Relaxed structures from a DFT study of these cases:
- a single Mo adatom on β-Si3N4(10-10) with 4.5 NH2 and 4.5 NH per nm²
- a 2-atom Mo cluster on β-Si3N4(10-10) with 4.5 NH2 and 4.5 NH per nm²
- a 3-atom Mo cluster on β-Si3N4(10-10) with 4.5 NH2 and 4.5 NH per nm²
- a 4-atom Mo cluster on β-Si3N4(10-10) with 4.5 NH2 and 4.5 NH per nm²
- a 5-atom Mo cluster on β-Si3N4(10-10) with 4.5 NH2 and 4.5 NH per nm²
- a 6-atom Mo cluster on β-Si3N4(10-10) with 4.5 NH2 and 4.5 NH per nm²

They can include metastable forms and reference structures, such as a clean host or a free molecule. Learned potentials proposed many of the starting structures, and made any amorphous part.

A slab (H30Mo2N54Si36), relaxed in r2SCAN+rVV10 with the first 48 atoms held:
122
Lattice="11.5584 0 0 -1.5723 11.451 0 0 0 27.6" pbc="T T F"
H 10.956 0.417 2
H 8.768 2.326 2
H 6.58 4.234 2
H 4.391 6.142 2
H 2.203 8.051 2
H 0.014 9.96 2
H 4.838 0.961 3.159
H 2.649 2.87 3.159
H 0.461 4.778 3.159
H 9.831 6.686 3.159
H 7.642 8.595 3.159
H 5.454 10.504 3.159
Si 10.872 0.317 3.477
Si 8.683 2.225 3.477
Si 6.495 4.134 3.477
Si 4.306 6.042 3.477
Si 2.118 7.951 3.477
Si -0.071 9.859 3.477
N 5.232 0.477 3.956
N 9.247 0.663 3.975
N 3.044 2.386 3.956
N 7.058 2.571 3.975
N 0.855 4.294 3.956
N 4.87 4.48 3.975
N 10.225 6.203 3.956
N 2.681 6.388 3.975
N 8.037 8.111 3.956
N 0.493 8.297 3.975
N 5.848 10.02 3.956
N 9.863 10.205 3.975
N 0.355 1.511 4.179
N 9.725 3.42 4.179
N 7.536 5.328 4.179
N 5.348 7.237 4.179
N 3.159 9.145 4.179
N 0.971 11.054 4.179
Si 1.998 1.186 4.629
Si -0.19 3.095 4.629
Si 9.18 5.004 4.629
Si 6.991 6.912 4.629
Si 4.803 8.82 4.629
Si 2.614 10.729 4.629
Si 6.138 1.516 4.997
Si 3.95 3.425 4.997
Si 1.761 5.333 4.997
Si -0.427 7.242 4.997
Si 8.943 9.15 4.997
Si 6.754 11.059 4.997
N 7.26 0.602 5.947
N 5.064 2.509 5.949
N 2.876 4.419 5.947
N 0.686 6.328 5.945
N 10.056 8.231 5.94
N 7.867 10.137 5.944
N 4.911 8.9 6.349
N 2.127 1.276 6.357
N -0.069 3.181 6.363
N 9.302 5.088 6.361
N 7.119 7.012 6.358
N 2.724 10.81 6.352
Si 3.248 0.357 7.31
Si 1.065 2.27 7.306
Si 10.433 4.189 7.313
Si 8.239 6.094 7.309
Si 6.044 8.001 7.308
Si 3.853 9.894 7.302
Si 7.379 0.725 7.675
Si 5.188 2.641 7.676
Si 3.003 4.559 7.674
Si 0.817 6.468 7.671
Si 10.188 8.363 7.66
Si 7.991 10.271 7.667
N 6.831 2.311 8.143
N 2.449 6.135 8.143
N 0.26 8.045 8.148
N 9.633 9.939 8.12
N 9.031 0.404 8.158
N 4.64 4.224 8.154
N 4.142 1.437 8.304
N 1.957 3.346 8.308
N -0.216 5.25 8.311
N 9.164 7.148 8.287
N 6.951 9.074 8.279
N 4.757 10.976 8.261
N 0.171 1.228 8.372
N 9.536 3.156 8.402
N 7.343 5.056 8.376
N 5.15 6.967 8.371
N 2.962 8.872 8.382
N 0.778 10.782 8.387
Si 10.095 1.581 8.824
Si 7.891 3.479 8.826
Si 5.708 5.399 8.847
Si -0.862 11.095 8.814
Si 3.521 7.296 8.86
Si 1.337 9.202 8.857
H 2.317 2.903 9.143
H 0.185 4.781 9.112
H 4.406 1.069 9.211
H 9.428 6.771 9.185
H 6.771 9.068 9.276
H 4.782 10.813 9.27
N -1.092 10.889 10.523
N 10.024 1.478 10.588
N 7.758 3.275 10.574
N 5.673 5.16 10.564
N 3.472 7.007 10.559
N 1.298 8.932 10.557
H 6.85 3.69 10.842
H 9.962 10.076 10.845
H 10.669 0.723 10.863
H 4.739 5.334 10.929
H 2.542 7.171 10.929
H 10.41 2.33 10.991
H 0.409 8.975 11.028
H 8.457 3.841 11.053
H 6.289 5.802 11.055
H 4.102 7.612 11.083
H 2.009 9.408 11.105
H -0.358 11.142 11.168
Mo 7.926 1.115 11.596
Mo 5.213 10.922 11.826

A slab (H30Mo2N54Si36), relaxed in r2SCAN+rVV10 with the first 48 atoms held:
122
Lattice="11.5584 0 0 -1.5723 11.451 0 0 0 27.6" pbc="T T F"
H 10.956 0.417 2
H 8.768 2.326 2
H 6.58 4.234 2
H 4.391 6.142 2
H 2.203 8.051 2
H 0.014 9.96 2
H 4.838 0.961 3.159
H 2.649 2.87 3.159
H 0.461 4.778 3.159
H 9.831 6.686 3.159
H 7.642 8.595 3.159
H 5.454 10.504 3.159
Si 10.872 0.317 3.477
Si 8.683 2.225 3.477
Si 6.495 4.134 3.477
Si 4.306 6.042 3.477
Si 2.118 7.951 3.477
Si -0.071 9.859 3.477
N 5.232 0.477 3.956
N 9.247 0.663 3.975
N 3.044 2.386 3.956
N 7.058 2.571 3.975
N 0.855 4.294 3.956
N 4.87 4.48 3.975
N 10.225 6.203 3.956
N 2.681 6.388 3.975
N 8.037 8.111 3.956
N 0.493 8.297 3.975
N 5.848 10.02 3.956
N 9.863 10.205 3.975
N 0.355 1.511 4.179
N 9.725 3.42 4.179
N 7.536 5.328 4.179
N 5.348 7.237 4.179
N 3.159 9.145 4.179
N 0.971 11.054 4.179
Si 1.998 1.186 4.629
Si -0.19 3.095 4.629
Si 9.18 5.004 4.629
Si 6.991 6.912 4.629
Si 4.803 8.82 4.629
Si 2.614 10.729 4.629
Si 6.138 1.516 4.997
Si 3.95 3.425 4.997
Si 1.761 5.333 4.997
Si -0.427 7.242 4.997
Si 8.943 9.15 4.997
Si 6.754 11.059 4.997
N 7.253 0.6 5.949
N 5.065 2.511 5.947
N 2.874 4.419 5.945
N 0.685 6.321 5.94
N 10.058 8.232 5.947
N 7.879 10.147 5.943
N 2.118 1.272 6.363
N -0.066 3.182 6.361
N 9.307 5.106 6.359
N 7.096 6.989 6.35
N 4.912 8.9 6.353
N 2.744 10.819 6.357
Si 3.256 0.364 7.306
Si 1.065 2.283 7.314
Si 10.427 4.186 7.309
Si 8.232 6.093 7.311
Si 6.042 7.987 7.304
Si 3.866 9.901 7.311
Si 7.376 0.734 7.675
Si 5.193 2.653 7.674
Si 3.008 4.562 7.671
Si 0.82 6.457 7.66
Si 10.179 8.361 7.671
Si 7.994 10.268 7.666
N 9.021 0.402 8.143
N 4.641 4.231 8.14
N 2.453 6.141 8.141
N 0.265 8.034 8.12
N 6.83 2.317 8.155
N 9.645 9.949 8.165
N 4.149 1.439 8.306
N 1.975 3.344 8.306
N -0.206 5.243 8.28
N 9.138 7.166 8.283
N 6.948 9.071 8.258
N 4.761 10.98 8.304
N 0.169 1.251 8.409
N 9.535 3.152 8.386
N 7.338 5.059 8.374
N 5.153 6.965 8.386
N 2.97 8.875 8.389
N 0.79 10.771 8.372
Si 10.081 1.575 8.827
Si 1.331 9.187 8.817
Si -0.839 11.128 8.826
Si 7.897 3.492 8.852
Si 5.711 5.389 8.867
Si 3.527 7.294 8.862
H 2.35 2.894 9.131
H 4.494 1.005 9.152
H -0.007 4.915 9.213
H 5.019 10.616 9.215
H 8.924 7.195 9.274
H 6.966 8.928 9.272
N 1.105 8.986 10.526
N 9.923 1.328 10.567
N 7.862 3.245 10.567
N 5.66 5.093 10.563
N 3.48 7.015 10.558
N -0.933 10.993 10.585
H 9.024 1.755 10.843
H 0.599 8.173 10.847
H 6.928 3.419 10.933
H 4.731 5.254 10.937
H -0.263 10.264 10.87
H 0.94 0.401 11.037
H 2.587 7.026 11.024
H 10.634 1.828 11.094
H 8.48 3.881 11.063
H 6.294 5.682 11.101
H 4.178 7.487 11.125
H 1.852 9.222 11.163
Mo 8.416 10.457 11.243
Mo 7.361 8.899 11.98

A slab (H30Mo2N54Si36), relaxed in r2SCAN+rVV10 with the first 48 atoms held:
122
Lattice="11.5584 0 0 -1.5723 11.451 0 0 0 27.6" pbc="T T F"
H 10.956 0.417 2
H 8.768 2.326 2
H 6.58 4.234 2
H 4.391 6.142 2
H 2.203 8.051 2
H 0.014 9.96 2
H 4.838 0.961 3.159
H 2.649 2.87 3.159
H 0.461 4.778 3.159
H 9.831 6.686 3.159
H 7.642 8.595 3.159
H 5.454 10.504 3.159
Si 10.872 0.317 3.477
Si 8.683 2.225 3.477
Si 6.495 4.134 3.477
Si 4.306 6.042 3.477
Si 2.118 7.951 3.477
Si -0.071 9.859 3.477
N 5.232 0.477 3.956
N 9.247 0.663 3.975
N 3.044 2.386 3.956
N 7.058 2.571 3.975
N 0.855 4.294 3.956
N 4.87 4.48 3.975
N 10.225 6.203 3.956
N 2.681 6.388 3.975
N 8.037 8.111 3.956
N 0.493 8.297 3.975
N 5.848 10.02 3.956
N 9.863 10.205 3.975
N 0.355 1.511 4.179
N 9.725 3.42 4.179
N 7.536 5.328 4.179
N 5.348 7.237 4.179
N 3.159 9.145 4.179
N 0.971 11.054 4.179
Si 1.998 1.186 4.629
Si -0.19 3.095 4.629
Si 9.18 5.004 4.629
Si 6.991 6.912 4.629
Si 4.803 8.82 4.629
Si 2.614 10.729 4.629
Si 6.138 1.516 4.997
Si 3.95 3.425 4.997
Si 1.761 5.333 4.997
Si -0.427 7.242 4.997
Si 8.943 9.15 4.997
Si 6.754 11.059 4.997
N 7.253 0.599 5.947
N 5.063 2.504 5.934
N 2.88 4.416 5.939
N 10.057 8.227 5.948
N 7.868 10.142 5.949
N 0.693 6.323 5.95
N 2.142 1.319 6.368
N -0.084 3.196 6.362
N 9.278 5.089 6.356
N 7.093 6.989 6.354
N 4.911 8.898 6.354
N 2.737 10.822 6.357
Si 3.227 0.342 7.298
Si 1.033 2.266 7.303
Si 10.398 4.177 7.314
Si 8.215 6.077 7.311
Si 6.029 7.974 7.311
Si 3.847 9.881 7.308
Si 5.193 2.645 7.649
Si 7.379 0.727 7.673
Si 3.01 4.575 7.66
Si 0.823 6.466 7.68
Si 10.176 8.362 7.676
Si 7.983 10.273 7.678
N 6.813 2.305 8.126
N 4.635 4.209 8.095
N 9.616 9.937 8.147
N 9.005 0.402 8.166
N 2.46 6.132 8.156
N 0.25 8.028 8.161
N 4.156 1.41 8.335
N 1.948 3.35 8.339
N -0.198 5.215 8.302
N 9.147 7.136 8.285
N 6.929 9.066 8.283
N 0.755 10.762 8.345
N 4.728 10.987 8.302
N 0.143 1.225 8.356
N 9.508 3.151 8.389
N 7.332 5.05 8.395
N 5.15 6.938 8.377
N 2.948 8.86 8.363
Si 5.687 5.364 8.849
H 4.776 0.802 8.882
Si 10.079 1.573 8.878
Si 7.872 3.463 8.862
H 1.255 3.87 8.887
Si 3.533 7.314 8.909
Si 1.329 9.193 8.864
Si -0.87 11.094 8.858
H -0.57 5.386 9.227
H 4.951 10.634 9.224
H 8.946 7.142 9.274
H 6.903 8.909 9.281
Mo 2.759 2.023 10.183
N 7.785 3.109 10.542
N 5.486 5.096 10.517
N 10.097 1.325 10.575
N 3.577 7.306 10.606
N 1.291 8.96 10.559
N -0.916 10.812 10.551
H 4.873 4.344 10.84
H 6.854 2.994 10.924
H 9.226 1.577 11.028
H 4.108 6.542 11.006
H 0.379 9.155 10.959
H 9.739 11.052 10.951
H 10.88 1.745 11.066
H 2.698 7.461 11.08
H 1.982 9.492 11.077
H -0.195 11.292 11.096
H 8.343 3.663 11.178
H 6.148 5.379 11.22
Mo 3.317 2.528 12.06

A slab (H30Mo2N54Si36), relaxed in r2SCAN+rVV10 with the first 48 atoms held:
122
Lattice="11.5584 0 0 -1.5723 11.451 0 0 0 27.6" pbc="T T F"
H 10.956 0.417 2
H 8.768 2.326 2
H 6.58 4.234 2
H 4.391 6.142 2
H 2.203 8.051 2
H 0.014 9.96 2
H 4.838 0.961 3.159
H 2.649 2.87 3.159
H 0.461 4.778 3.159
H 9.831 6.686 3.159
H 7.642 8.595 3.159
H 5.454 10.504 3.159
Si 10.872 0.317 3.477
Si 8.683 2.225 3.477
Si 6.495 4.134 3.477
Si 4.306 6.042 3.477
Si 2.118 7.951 3.477
Si -0.071 9.859 3.477
N 5.232 0.477 3.956
N 9.247 0.663 3.975
N 3.044 2.386 3.956
N 7.058 2.571 3.975
N 0.855 4.294 3.956
N 4.87 4.48 3.975
N 10.225 6.203 3.956
N 2.681 6.388 3.975
N 8.037 8.111 3.956
N 0.493 8.297 3.975
N 5.848 10.02 3.956
N 9.863 10.205 3.975
N 0.355 1.511 4.179
N 9.725 3.42 4.179
N 7.536 5.328 4.179
N 5.348 7.237 4.179
N 3.159 9.145 4.179
N 0.971 11.054 4.179
Si 1.998 1.186 4.629
Si -0.19 3.095 4.629
Si 9.18 5.004 4.629
Si 6.991 6.912 4.629
Si 4.803 8.82 4.629
Si 2.614 10.729 4.629
Si 6.138 1.516 4.997
Si 3.95 3.425 4.997
Si 1.761 5.333 4.997
Si -0.427 7.242 4.997
Si 8.943 9.15 4.997
Si 6.754 11.059 4.997
N 7.248 0.595 5.946
N 5.064 2.506 5.931
N 2.879 4.411 5.929
N 0.685 6.315 5.947
N 10.062 8.232 5.954
N 7.87 10.141 5.952
N 2.137 1.316 6.37
N -0.086 3.199 6.358
N 9.272 5.094 6.356
N 7.088 6.994 6.357
N 4.912 8.902 6.357
N 2.732 10.821 6.36
Si 3.226 0.351 7.309
Si 1.027 2.265 7.306
Si 10.39 4.175 7.309
Si 8.208 6.08 7.316
Si 6.027 7.981 7.317
Si 3.846 9.886 7.312
Si 5.206 2.647 7.644
Si 3.009 4.561 7.639
Si 7.377 0.733 7.671
Si 0.812 6.455 7.672
Si 10.188 8.368 7.687
Si 7.996 10.275 7.684
N 6.821 2.314 8.127
N 4.636 4.212 8.092
N 2.455 6.113 8.118
N 8.999 0.4 8.158
N 0.269 8.017 8.172
N 9.632 9.941 8.177
N 0.116 1.234 8.34
N 4.166 1.418 8.328
N 1.947 3.351 8.322
N -0.207 5.214 8.295
N 9.148 7.143 8.282
N 6.935 9.069 8.286
N 0.749 10.766 8.345
N 4.729 10.991 8.299
N 9.498 3.156 8.381
N 7.316 5.066 8.405
N 5.136 6.964 8.408
N 2.954 8.863 8.383
H 4.755 0.82 8.913
Si 10.06 1.579 8.864
Si 7.869 3.481 8.874
H 1.27 3.845 8.91
Si 5.67 5.375 8.872
Si 3.486 7.288 8.866
Si 1.315 9.216 8.87
Si -0.863 11.145 8.87
H -0.534 5.339 9.243
H 4.971 10.639 9.216
H 9.04 7.072 9.284
H 7.005 8.84 9.267
Mo 3.024 2.384 10.213
N 5.469 5.065 10.526
N 3.165 7.113 10.543
N 10.038 1.334 10.562
N 7.8 3.158 10.559
N 1.116 9.178 10.577
N -0.892 11.094 10.609
H 4.734 4.446 10.878
H 3.131 6.16 10.887
H 9.133 1.536 10.974
H 6.871 3.231 10.959
H 1.482 8.323 10.984
H -0.524 10.206 10.951
H 9.725 11.269 10.959
H 10.756 1.849 11.072
H 8.444 3.676 11.144
H 1.539 9.973 11.053
H 3.7 7.675 11.193
H 5.888 5.612 11.261
Mo 2.018 1.385 11.654

A slab (H30Mo2N54Si36), relaxed in r2SCAN+rVV10 with the first 48 atoms held:
122
Lattice="11.5584 0 0 -1.5723 11.451 0 0 0 27.6" pbc="T T F"
H 10.956 0.417 2
H 8.768 2.326 2
H 6.58 4.234 2
H 4.391 6.142 2
H 2.203 8.051 2
H 0.014 9.96 2
H 4.838 0.961 3.159
H 2.649 2.87 3.159
H 0.461 4.778 3.159
H 9.831 6.686 3.159
H 7.642 8.595 3.159
H 5.454 10.504 3.159
Si 10.872 0.317 3.477
Si 8.683 2.225 3.477
Si 6.495 4.134 3.477
Si 4.306 6.042 3.477
Si 2.118 7.951 3.477
Si -0.071 9.859 3.477
N 5.232 0.477 3.956
N 9.247 0.663 3.975
N 3.044 2.386 3.956
N 7.058 2.571 3.975
N 0.855 4.294 3.956
N 4.87 4.48 3.975
N 10.225 6.203 3.956
N 2.681 6.388 3.975
N 8.037 8.111 3.956
N 0.493 8.297 3.975
N 5.848 10.02 3.956
N 9.863 10.205 3.975
N 0.355 1.511 4.179
N 9.725 3.42 4.179
N 7.536 5.328 4.179
N 5.348 7.237 4.179
N 3.159 9.145 4.179
N 0.971 11.054 4.179
Si 1.998 1.186 4.629
Si -0.19 3.095 4.629
Si 9.18 5.004 4.629
Si 6.991 6.912 4.629
Si 4.803 8.82 4.629
Si 2.614 10.729 4.629
Si 6.138 1.516 4.997
Si 3.95 3.425 4.997
Si 1.761 5.333 4.997
Si -0.427 7.242 4.997
Si 8.943 9.15 4.997
Si 6.754 11.059 4.997
N 7.247 0.585 5.936
N 5.061 2.499 5.949
N 10.056 8.231 5.949
N 7.861 10.13 5.942
N 2.881 4.419 5.963
N 0.694 6.327 5.961
N 2.719 10.851 6.345
N 2.089 1.28 6.352
N -0.096 3.174 6.355
N 9.294 5.084 6.354
N 7.132 7.013 6.352
N 4.954 8.96 6.358
Si 3.2 0.355 7.299
Si 1.017 2.253 7.311
Si 10.396 4.153 7.315
Si 8.223 6.061 7.306
Si 6.046 7.989 7.288
Si 3.828 9.906 7.271
Si 7.375 0.711 7.658
Si 5.181 2.618 7.675
Si 2.996 4.535 7.702
Si 0.803 6.445 7.699
Si 10.165 8.358 7.678
Si 7.982 10.268 7.667
N 9.004 0.387 8.088
N 6.817 2.269 8.127
N 9.603 9.933 8.148
N 4.63 4.174 8.191
N 2.438 6.106 8.23
N 0.224 8.014 8.183
N 2.892 8.85 8.248
N 4.157 1.381 8.296
N 1.95 3.313 8.286
N -0.257 5.237 8.292
N 5.12 6.912 8.255
N 9.093 7.161 8.305
N 0.728 10.771 8.345
N 4.735 10.948 8.332
N 0.122 1.233 8.386
N 9.503 3.134 8.399
N 7.323 5.021 8.355
N 6.926 9.051 8.357
Si 5.689 5.385 8.835
Si 3.529 7.337 8.806
Si 1.3 9.204 8.83
H 5.638 0.011 8.912
Si 10.038 1.543 8.859
Si 7.853 3.449 8.858
Si -0.891 11.105 8.866
H 7.503 8.474 8.971
H 3.827 1.512 9.243
H 9.375 6.78 9.199
H 1.83 3.236 9.286
H -0.16 4.984 9.265
Mo 5.262 9.587 10.289
N 9.865 1.202 10.514
N 7.538 3.272 10.535
N 5.513 5.4 10.55
N 3.776 7.611 10.497
N 1.342 9.003 10.537
N -0.918 10.824 10.561
H 9.035 0.678 10.823
H 7.416 2.318 10.869
H 5.788 4.51 10.955
H 6.075 6.117 11.003
H 4.214 6.822 10.967
H 2.932 7.893 10.987
H 0.428 9.107 10.964
H 1.989 9.631 11.013
H 9.744 11.059 10.976
H -0.187 11.279 11.093
H 10.2 1.814 11.243
H 8.098 3.786 11.201
Mo 5.556 10.579 12.002

A slab (H30Mo2N54Si36), relaxed in r2SCAN+rVV10 with the first 48 atoms held:
122
Lattice="11.5584 0 0 -1.5723 11.451 0 0 0 27.6" pbc="T T F"
H 10.956 0.417 2
H 8.768 2.326 2
H 6.58 4.234 2
H 4.391 6.142 2
H 2.203 8.051 2
H 0.014 9.96 2
H 4.838 0.961 3.159
H 2.649 2.87 3.159
H 0.461 4.778 3.159
H 9.831 6.686 3.159
H 7.642 8.595 3.159
H 5.454 10.504 3.159
Si 10.872 0.317 3.477
Si 8.683 2.225 3.477
Si 6.495 4.134 3.477
Si 4.306 6.042 3.477
Si 2.118 7.951 3.477
Si -0.071 9.859 3.477
N 5.232 0.477 3.956
N 9.247 0.663 3.975
N 3.044 2.386 3.956
N 7.058 2.571 3.975
N 0.855 4.294 3.956
N 4.87 4.48 3.975
N 10.225 6.203 3.956
N 2.681 6.388 3.975
N 8.037 8.111 3.956
N 0.493 8.297 3.975
N 5.848 10.02 3.956
N 9.863 10.205 3.975
N 0.355 1.511 4.179
N 9.725 3.42 4.179
N 7.536 5.328 4.179
N 5.348 7.237 4.179
N 3.159 9.145 4.179
N 0.971 11.054 4.179
Si 1.998 1.186 4.629
Si -0.19 3.095 4.629
Si 9.18 5.004 4.629
Si 6.991 6.912 4.629
Si 4.803 8.82 4.629
Si 2.614 10.729 4.629
Si 6.138 1.516 4.997
Si 3.95 3.425 4.997
Si 1.761 5.333 4.997
Si -0.427 7.242 4.997
Si 8.943 9.15 4.997
Si 6.754 11.059 4.997
N 7.248 0.592 5.947
N 5.067 2.501 5.949
N 7.861 10.131 5.939
N 2.878 4.417 5.958
N 0.694 6.325 5.964
N 10.055 8.225 5.95
N 7.13 7.014 6.343
N 2.093 1.284 6.354
N -0.095 3.173 6.352
N 9.287 5.081 6.351
N 4.951 8.963 6.358
N 2.724 10.854 6.35
Si 3.2 0.352 7.304
Si 1.014 2.247 7.31
Si 10.392 4.146 7.307
Si 8.214 6.057 7.297
Si 6.037 7.976 7.273
Si 3.835 9.913 7.284
Si 7.372 0.728 7.677
Si 5.185 2.61 7.678
Si 2.976 4.528 7.694
Si 0.795 6.44 7.705
Si 10.16 8.344 7.679
Si 7.971 10.261 7.664
N 8.999 0.378 8.101
N 9.591 9.916 8.136
N 6.817 2.288 8.174
N 4.602 4.159 8.174
N 2.43 6.098 8.237
N 5.111 6.893 8.235
N 0.219 8.008 8.195
N 2.888 8.846 8.243
N 4.158 1.374 8.306
N 1.945 3.299 8.296
N 7.291 5.024 8.322
N -0.256 5.223 8.288
N 9.088 7.147 8.301
N 6.925 9.028 8.342
N 0.125 1.219 8.384
N 9.501 3.112 8.363
N 0.719 10.769 8.351
N 4.747 10.947 8.354
Si 5.67 5.356 8.796
Si 3.527 7.333 8.796
Si 1.299 9.201 8.834
Si 10.042 1.538 8.851
Si 7.888 3.49 8.889
H 7.525 8.443 8.93
Si -0.91 11.083 8.855
H 4.081 11.438 8.956
H 3.726 1.603 9.191
H 1.621 3.406 9.247
H 9.273 6.823 9.242
H -0.364 5.124 9.288
Mo 5.459 9.445 10.272
N 9.825 1.31 10.521
N 5.497 5.241 10.501
N 3.82 7.604 10.482
N 1.371 8.996 10.541
N -0.998 10.735 10.533
N 7.948 3.525 10.591
H 9.27 0.503 10.844
H 4.987 4.485 10.927
H 4.335 6.852 10.929
H 9.63 10.575 10.909
H 8.473 2.749 10.984
H 3.002 7.865 11.022
H 0.464 9.129 10.977
H 2.034 9.615 11.003
H 7.1 3.695 11.105
H 6.153 5.677 11.135
H 10.513 1.579 11.207
H -0.465 11.297 11.184
Mo 6.246 10.03 12.016

A slab (H30Mo2N54Si36), relaxed in PBEsol with the first 48 atoms held:
122
Lattice="11.5584 0 0 -1.5723 11.451 0 0 0 27.6" pbc="T T F"
H 10.956 0.417 2
H 8.768 2.326 2
H 6.58 4.234 2
H 4.391 6.142 2
H 2.203 8.051 2
H 0.014 9.96 2
H 4.838 0.961 3.159
H 2.649 2.87 3.159
H 0.461 4.778 3.159
H 9.831 6.686 3.159
H 7.642 8.595 3.159
H 5.454 10.504 3.159
Si 10.872 0.317 3.477
Si 8.683 2.225 3.477
Si 6.495 4.134 3.477
Si 4.306 6.042 3.477
Si 2.118 7.951 3.477
Si -0.071 9.859 3.477
N 5.232 0.477 3.956
N 9.247 0.663 3.975
N 3.044 2.386 3.956
N 7.058 2.571 3.975
N 0.855 4.294 3.956
N 4.87 4.48 3.975
N 10.225 6.203 3.956
N 2.681 6.388 3.975
N 8.037 8.111 3.956
N 0.493 8.297 3.975
N 5.848 10.02 3.956
N 9.863 10.205 3.975
N 0.355 1.511 4.179
N 9.725 3.42 4.179
N 7.536 5.328 4.179
N 5.348 7.237 4.179
N 3.159 9.145 4.179
N 0.971 11.054 4.179
Si 1.998 1.186 4.629
Si -0.19 3.095 4.629
Si 9.18 5.004 4.629
Si 6.991 6.912 4.629
Si 4.803 8.82 4.629
Si 2.614 10.729 4.629
Si 6.138 1.516 4.997
Si 3.95 3.425 4.997
Si 1.761 5.333 4.997
Si -0.427 7.242 4.997
Si 8.943 9.15 4.997
Si 6.754 11.059 4.997
N 5.07 2.511 5.935
N 2.882 4.416 5.934
N 7.25 0.597 5.953
N 0.689 6.32 5.953
N 10.065 8.235 5.965
N 7.873 10.143 5.963
N 2.149 1.333 6.376
N -0.083 3.209 6.363
N 9.267 5.099 6.364
N 7.076 6.988 6.364
N 4.908 8.896 6.364
N 2.736 10.827 6.365
Si 3.228 0.361 7.325
Si 1.033 2.271 7.323
Si 10.392 4.181 7.318
Si 8.201 6.082 7.33
Si 6.024 7.98 7.334
Si 3.846 9.889 7.32
Si 3.005 4.569 7.648
Si 7.383 0.739 7.681
Si 5.214 2.65 7.65
Si 0.815 6.465 7.681
Si 10.188 8.374 7.706
Si 8.002 10.28 7.702
N 6.832 2.324 8.142
N 4.629 4.208 8.1
N 2.46 6.128 8.13
N 8.997 0.402 8.182
N 0.269 8.018 8.198
N 9.634 9.945 8.215
N 0.097 1.232 8.329
N -0.201 5.214 8.325
N 9.148 7.139 8.305
N 6.928 9.075 8.306
N 0.746 10.753 8.335
N 4.72 11.003 8.326
N 4.22 1.387 8.351
N 9.501 3.167 8.403
N 1.898 3.406 8.35
N 7.31 5.077 8.443
N 2.961 8.87 8.409
N 5.143 6.968 8.455
H 4.901 0.73 8.8
H 1.149 3.989 8.794
Si 10.058 1.585 8.893
Si 7.875 3.489 8.906
Si 5.657 5.365 8.91
Si 3.486 7.296 8.9
Si 1.319 9.221 8.901
Si -0.846 11.168 8.889
H -0.643 5.451 9.214
H 5.017 10.605 9.218
H 8.908 7.164 9.295
H 6.962 8.874 9.304
Mo 2.877 2.213 10.01
N 10.056 1.338 10.595
N 7.814 3.166 10.6
N 5.397 4.98 10.551
N 3.146 7.125 10.584
N 1.123 9.216 10.612
N -0.875 11.12 10.641
H 4.641 4.316 10.816
H 3.098 6.157 10.915
H 9.153 1.596 11.013
H 6.874 3.293 10.99
H 1.545 8.377 11.03
H -0.507 10.207 10.972
H 9.722 11.308 10.978
H 10.823 1.832 11.087
H 1.507 10.064 11.064
H 8.474 3.701 11.169
H 3.717 7.668 11.235
H 5.743 5.514 11.343
Mo 2.03 1.301 11.527
